Computed properties of BeZn2HgTe4 (P-42m)

This crystal was modelled from BeZn3Te4 (P-43m; itself a constructed crystal) by replacing 33.3% of the Zn by Mg in an ordered pattern, then replacing Mg by Hg.

r2SCAN: meta-GGA DFT (our DFT code), gave the structure
HSE06: hybrid DFT (VASP), relaxed for itself
PBEsol: plane-wave DFT (our DFT code), relaxed for itself
r2SCAN+SOC: meta-GGA DFT (our DFT code), relaxed for itself

Computing times, on virtual CPUs of a shared AMD EPYC server
Method | k-points | One run
r2SCAN (our DFT code) | 7×6×6 | 2 min on 1 CPU
PBEsol (our DFT code) | 7×6×6 | 82 s on 1 CPU
r2SCAN+SOC (our DFT code) | 7×6×6 | 3.6 min on 2 CPUs
TM (VASP) | 7×6×6 | not given
DD-PBE0+SOC (our DFT code) | 4×4×4 | 3.9 min on 8 CPUs
HSE06 (VASP) | 3×3×3 | not given
One run is the wall time to compute the 8-atom cell from scratch, at fixed geometry with those k-points, plus any analysis of its bands, orbitals and charges, which differs between methods. One run of DD-PBE0+SOC (our DFT code) leaves out the run for its permittivity. Semilocal runs correct the energies, forces and stresses of HSE06 (VASP) for a coarse k-mesh, and a single run's time leaves them out.

The HSE06 k-mesh is coarse, which can put its gap about 0.05 eV off.

Property | r2SCAN | HSE06 | PBEsol | r2SCAN+SOC
Band gap (eV) | 1.20 | 1.65 | 0.86 | 1.03
Formation energy (eV/atom) | −0.420 | −0.468 | −0.299 | −0.422
Volume per atom (Å³) | 28.56 | 28.61 | 27.82 | 28.48
Bulk modulus (GPa) | n/a | n/a | 50 | n/a
Harmonic-mean hole mass (m_e) | 0.21 | 0.23 | 0.17 | 0.18
Shear modulus (GPa) | n/a | n/a | 23 | n/a
Debye temperature from elasticity (K) | n/a | n/a | 209 | n/a
Highest TO phonon at Γ (cm⁻¹) | 403 | n/a | 422 | n/a

In r2SCAN the gap is nearly direct; the valence edge is mainly Te p; the conduction edge is mainly Hg s and Te p.

At 0 K, r2SCAN finds no imaginary vibration at the zone centre.

The crystal is tetragonal (P-42m). Its primitive cell in fractional coordinates:
a, b, c = 6.074, 6.133, 6.133 Å; α, β, γ = 90°, 90°, 90°
Be 0 0 0
Hg 0 0.5 0.5
Zn 0.5 0 0.5
Zn 0.5 0.5 0
Te 0.2486 0.2288 0.2288
Te 0.2486 0.7712 0.7712
Te 0.7514 0.7712 0.2288
Te 0.7514 0.2288 0.7712

Be has 4 Te at 2.49 Å; Zn has 4 Te at 2.66 Å; Hg has 4 Te at 2.80 Å.